Relaxed structures: amorphous Si93B7 oxynitride with 54% N

A learned potential made each cell by melting and quenching, and DFT then relaxed it at 0 K.

A cell of the glass, with its volume free (B3N33O29Si37), relaxed in r2SCAN+rVV10:
102
Lattice="10.852 0 0 0 10.852 0 0 0 10.852" pbc="T T T"
N 1.381 3.418 0.183
Si 2.119 5.002 0.187
Si 9.051 0.571 0.266
O 9.463 4.332 0.473
O 0.898 6.075 0.46
N 5.856 8.732 0.546
N 5.708 0.505 0.645
Si 10.19 5.86 0.605
N 5.572 3.333 0.696
N 6.953 6.263 0.751
Si 5.423 7.11 0.811
N 8.019 1.9 0.854
Si 6.383 1.893 1.365
N 9.911 10.445 1.447
O 0.846 1.269 1.498
O 3.382 2.188 1.581
Si 5.37 9.98 1.604
Si 1.788 2.56 1.693
Si 4.22 3.605 1.707
N 2.94 4.795 1.705
B 0.44 10.842 1.68
N 9.374 6.167 2.056
Si 7.823 6.897 2.141
O 8.226 8.481 2.108
O 1.299 9.901 2.14
N 4.609 6.993 2.217
O 3.884 9.959 2.32
Si 9.464 9.3 2.771
O 6.362 10.103 2.903
O 6.213 1.78 2.962
O 4.954 3.827 3.097
Si 2.533 9.997 3.206
O 0.789 5.668 3.349
N 1.66 3.127 3.384
Si 2.173 4.821 3.373
B 5.376 6.97 3.381
Si 10.172 6.38 3.518
N 6.835 6.54 3.466
N 10.477 8.09 3.533
Si 6.268 0.493 3.941
O 2.247 0.524 4.053
O 9.233 10.24 4.093
O 2.212 8.753 4.235
Si 4.556 3.89 4.644
Si 2.139 2.042 4.668
N 3.256 5.101 4.682
N 4.891 7.427 4.744
N 9.078 5.824 4.836
Si 0.745 8.322 4.806
O 4.991 0.158 4.883
O 7.459 0.878 4.976
Si 7.235 5.873 5
N 3.754 2.451 5.168
O 7.15 9.23 5.241
N 5.746 4.859 5.426
Si 8.266 10.391 5.41
Si 4.351 6.069 5.652
O 0.556 6.932 5.679
Si 6.038 8.198 5.77
O 0.321 9.425 5.891
Si 4.412 1.14 6.03
Si 10.2 5.896 6.137
O 0.118 4.479 6.182
O 7.022 6.949 6.241
N 1.307 1.973 6.257
O 5.096 8.916 6.834
O 5.612 1.833 6.858
N 8.886 10.37 7.009
Si 0.982 3.473 7.068
N 3.43 0.25 7.164
Si 10.513 9.769 7.303
O 2.477 3.962 7.414
N 4.002 6.154 7.364
O 9.5 6.321 7.526
Si 1.89 0.913 7.563
Si 4.136 9.655 7.937
O 0.715 10.753 7.966
B 5.526 2.393 8.073
Si 3.626 4.699 8.226
O 0.182 3.44 8.499
N 4.934 3.669 8.576
N 9.98 8.795 8.604
Si 8.436 9.675 8.588
Si 9.117 7.346 8.731
N 3.081 8.596 8.663
Si 3.59 7.057 8.812
N 7.542 8.171 8.825
O 1.92 1.679 9.039
N 5.485 9.993 9.024
N 6.221 1.837 9.192
N 2.991 5.558 9.635
Si 0.677 2.492 9.75
Si 6.096 8.536 9.693
N 7.59 4.003 9.807
O 5.112 7.086 9.829
Si 6.31 0.332 9.899
Si 5.98 3.363 9.907
N 8.014 10.645 9.944
N 9.269 6.438 10.148
N 10.001 1.806 10.235
Si 8.798 2.979 10.646
Si 7.963 5.437 10.573

A cell of the glass, with its volume free (B2N32O27Si36), relaxed in r2SCAN+rVV10:
97
Lattice="10.5222 0 0 0 10.5222 0 0 0 10.5222" pbc="T T T"
Si 7.617 4.605 0.502
N 8.321 10.448 0.469
Si 2.811 0.194 0.599
O 1.333 4.165 0.582
Si 2.279 5.48 0.585
O 5.897 9.246 0.761
O 2.148 9.258 0.826
Si 8.293 1.688 0.855
Si 1.004 2.601 0.877
N 9.053 5.57 0.871
O 3.788 5.092 1.044
Si 5.111 6.052 1.077
N 9.9 2.15 1.266
O 6.328 4.949 1.383
N 10.278 8.11 1.465
O 1.826 6.631 1.613
Si 9.094 9.379 1.609
Si 1.403 8.181 1.81
O 3.581 0.577 1.98
Si 9.181 6.882 2.01
N 7.944 8.101 2.052
N 7.29 1.916 2.195
Si 6.273 8.496 2.167
N 5.164 7.144 2.434
N 1.466 2.092 2.458
O 9.922 10.369 2.624
Si 10.413 1.399 2.707
Si 2.878 1.483 3.143
O 1.766 8.602 3.326
O 6.278 9.584 3.396
Si 7.396 2.783 3.514
O 9.483 6.263 3.515
O 3.958 2.577 3.636
O 8.548 3.878 3.714
O 5.173 4.925 4.056
Si 4.732 6.525 4.097
O 10.085 1.659 4.29
N 2.151 0.508 4.387
Si 2.501 9.381 4.515
Si 8.972 5.174 4.602
O 4.092 9.374 4.573
Si 4.778 3.489 4.688
N 3.16 6.534 4.69
Si 5.662 9.163 4.826
N 6.385 2.736 4.891
N 5.879 7.498 5.082
Si 0.896 1.336 5.172
O 1.575 2.765 5.43
O 7.656 5.625 5.406
O 10.036 4.695 5.735
Si 2.471 6.885 6.112
N 2.001 8.794 6.091
O 6.231 10.038 6.073
N 3.977 3.53 6.193
Si 7.007 6.887 6.207
O 8.23 1.259 6.352
Si 7.039 2.353 6.413
N 0.478 0.609 6.627
O 8.305 7.745 6.733
Si 2.415 3.056 6.753
N 1.027 6.486 7.04
O 5.627 1.758 7.201
Si 0.21 4.981 7.18
Si 0.75 9.543 7.238
Si 9.413 0.707 7.353
Si 5.693 0.014 7.549
N 7.447 3.561 7.537
O 1.445 4.017 7.547
N 3.633 7.153 7.458
O 4.171 9.959 7.491
Si 3.138 8.767 7.564
Si 4.529 2.978 7.726
N 6.296 6.432 7.67
N 9.625 9.608 7.84
N 3.099 2.143 8.092
Si 6.518 4.855 8.209
Si 8.778 8.202 8.257
O 9.466 1.84 8.506
N 1.7 8.853 8.529
N 4.908 4.381 8.62
N 9.755 4.599 8.588
Si 1.203 7.163 8.667
Si 8.685 3.233 8.75
Si 4.045 6.123 8.828
N 6.617 0.115 8.853
N 10.01 7.217 9.08
B 6.556 6.936 9.197
B 2.835 1.442 9.33
N 7.459 8.123 9.355
N 7.462 5.509 9.527
N 2.39 6.166 9.532
Si 9.231 5.834 9.667
O 3.722 0.418 9.766
N 5.221 6.737 9.973
Si 7.002 9.649 10.112
N 7.919 3.056 10.299
N 1.84 1.506 10.38

A cell of the glass, with its volume free (B3N33O29Si37), relaxed in r2SCAN+rVV10:
102
Lattice="10.6971 0 0 0 10.6971 0 0 0 10.6971" pbc="T T T"
N 9.22 8.443 0.14
N 2.528 8.344 0.325
O 4.382 10.599 0.341
O 1.866 1.074 0.445
O 0.748 6.295 0.398
Si 0.468 0.293 0.63
Si 5.445 9.424 0.69
Si 5.927 5.52 0.807
N 4.315 6.077 0.922
O 9.791 1.079 1.079
Si 3.363 0.852 1.185
N 7.167 6.7 1.213
N 6.947 1.5 1.418
N 4.098 2.235 1.669
Si 9.682 8.844 1.738
N 0.531 9.535 1.661
N 6.137 4.202 1.835
Si 2.202 8.962 1.885
Si 8.486 0.88 2.05
Si 5.623 2.551 2.137
N 5.392 8.89 2.268
O 9.559 7.287 2.368
N 2.812 10.465 2.428
Si 3.719 6.16 2.51
N 8.464 9.91 2.466
Si 8.04 6.789 2.657
N 2.714 7.565 2.801
N 2.331 5.239 3.118
O 7.936 5.301 3.449
O 8.969 1.61 3.45
Si 6.115 4.628 3.473
N 5.217 6.186 3.546
B 1.916 6.64 3.531
N 10.325 3.981 3.631
Si 5.777 7.961 3.559
N 1.333 2.067 3.731
Si 1.427 3.919 3.826
Si 2.357 0.54 3.858
N 5.764 2.941 3.908
N 7.475 7.822 3.857
Si 10.309 2.295 4.044
Si 8.4 9.253 4.077
O 10.013 9.083 4.179
O 3.79 0.925 4.491
Si 9.097 4.723 4.577
N 1.116 7.088 4.599
O 1.627 10.002 4.747
Si 0.655 8.705 4.987
Si 4.864 1.974 5.083
O 5.51 8.604 5.205
O 7.895 4.058 5.441
N 1.542 4.422 5.508
O 9.8 5.739 5.632
O 10.12 2.346 5.664
O 3.895 3.107 5.726
Si 0.726 5.882 5.733
N 8.025 9.856 5.666
N 5.726 0.862 6.202
Si 6.323 9.909 6.179
Si 2.571 3.498 6.515
N 10.602 8.473 6.524
O 6.561 6.122 6.553
Si 5.48 7.413 6.626
O 10.503 0.231 6.841
Si 7.119 4.585 6.799
N 3.967 6.88 6.757
Si 9.402 9.75 6.774
Si 0.24 1.768 6.944
O 1.827 2.089 6.894
O 6.012 3.394 7.037
O 1.286 6.566 7.164
O 7.953 1.629 7.459
N 6.086 8.845 7.511
Si 6.281 1.828 7.568
B 0.513 7.739 7.57
O 2.92 4.461 7.756
Si 2.975 6.091 7.755
N 8.232 4.362 8.046
O 8.861 9.514 8.291
N 10.391 2.434 8.398
Si 8.717 2.703 8.385
O 0.4 4.768 8.833
N 0.375 7.986 8.943
N 5.813 1.489 9.123
O 7.493 7.415 9.212
Si 6.435 8.679 9.186
B 0.26 3.446 9.252
N 2.802 6.614 9.316
Si 9.927 9.163 9.481
Si 7.822 4.479 9.702
O 0.053 10.489 9.832
N 8.096 2.797 10.001
O 6.316 5.029 9.99
Si 1.492 7.369 10.093
N 5.139 8.2 10.139
Si 6.831 1.698 10.377
Si 10.608 5.117 10.407
N 8.978 5.517 10.441
O 6.814 9.841 10.367
Si 3.824 7.294 10.494
Si 8.249 7.062 10.605
O 0.204 3.5 10.659

A cell of the glass, with its volume free (B3N33O29Si37), relaxed in r2SCAN+rVV10:
102
Lattice="10.6726 0 0 0 10.6726 0 0 0 10.6726" pbc="T T T"
N 0.696 9.1 0.142
O 3.965 6.23 0.158
N 7.161 1.588 0.408
O 0.751 6.21 0.42
N 7.371 3.065 0.748
O 6.522 7.321 0.829
N 9.152 7.593 0.772
N 3.471 8.872 0.92
O 10.219 2.624 1.177
Si 3.578 7.227 1.386
N 5.713 4.828 1.565
Si 6.756 0.862 1.984
Si 1.023 5.872 1.953
Si 6.197 6.409 2.11
Si 6.561 3.532 2.244
O 3.068 0.432 2.334
O 2.254 6.855 2.292
Si 3.975 9.763 2.277
O 1.494 4.406 2.354
N 5.79 10.077 2.362
Si 9.971 1.82 2.537
Si 9.19 7.223 2.471
N 4.759 7.074 2.612
O 10.256 6.005 2.66
O 0.429 0.66 2.758
N 8.423 1.11 2.835
N 5.784 2.099 2.769
N 7.7 6.419 2.962
Si 1.915 0.892 3.374
O 9.826 8.315 3.542
O 2.278 2.438 3.554
O 10.366 2.929 3.725
Si 1.208 3.606 3.733
N 7.408 4.034 3.748
N 3.472 8.976 3.807
B 7.994 5.362 3.908
Si 5.938 9.638 4.065
Si 4.248 7.452 4.164
Si 5.352 1.775 4.427
Si 8.317 0.634 4.48
N 7.53 9.838 4.522
N 4.89 0.216 4.773
B 7.608 3.184 4.902
O 0.74 6.745 4.905
N 5.671 8.126 4.872
N 1.951 0.293 4.997
O 8.831 5.618 4.961
Si 10.432 7.99 5.042
N 7.032 1.796 5.147
O 1.534 4.401 5.094
N 3.636 6.253 5.147
Si 3.427 10.062 5.195
O 4.419 2.814 5.252
Si 1.989 5.921 5.508
N 9.469 0.137 5.683
O 0.688 9.001 5.934
O 9.102 8 6.015
Si 8.232 9.361 5.995
Si 0.541 10.627 6
N 8.181 3.437 6.19
Si 8.75 5.004 6.461
Si 5.454 8.391 6.531
B 3.95 6.077 6.727
N 3.928 9.341 6.706
Si 7.16 2.268 6.935
Si 4.232 3.132 6.874
O 4.219 4.706 7.095
N 2.375 6.327 7.102
N 6.919 9.23 7.104
O 10.175 5.025 7.204
O 7.566 5.651 7.292
O 5.675 2.592 7.427
N 5.122 6.905 7.352
O 0.899 0.575 7.454
N 2.97 2.495 7.868
O 7.713 1.436 8.178
Si 6.399 6.178 8.277
Si 1.696 7.112 8.355
Si 3.726 9.386 8.407
Si 1.974 1.179 8.532
Si 10.561 5.17 8.793
Si 6.813 9.019 8.813
N 0.075 6.935 8.911
O 1.468 4.736 9.019
N 7.301 7.426 9.112
N 2.722 8.157 9.089
O 5.231 9.322 9.055
Si 2.46 3.462 9.244
N 2.845 10.601 9.286
N 6.195 4.91 9.483
Si 7.998 0.92 9.708
N 1.285 2.277 9.706
N 9.498 4.06 9.672
O 7.688 10.017 9.734
O 9.564 1.226 9.816
Si 10.359 2.567 10.237
O 3.732 3.796 10.219
Si 7.829 4.469 10.356
Si 2.255 9.293 10.376
Si 7.824 6.875 10.641
Si 0.007 7.64 10.575
Si 4.889 4.882 10.651
